Relaxed crystal structures

CoCN2 (P63/mmc), relaxed in r2SCAN:
{"group": "P6_3/mmc", "cell": {"a": 3.171, "c": 9.345}, "sites": [["Co", "2a", 0, 0, 0], ["C", "2c", "1/3", "2/3", 0.25], ["N", "4f", "1/3", "2/3", 0.1187]]}

CoCN2 (P63/mmc), relaxed in r2SCAN+U:
{"group": "P6_3/mmc", "cell": {"a": 3.22, "c": 9.345}, "sites": [["Co", "2a", 0, 0, 0], ["C", "2c", "1/3", "2/3", 0.25], ["N", "4f", "1/3", "2/3", 0.1189]]}
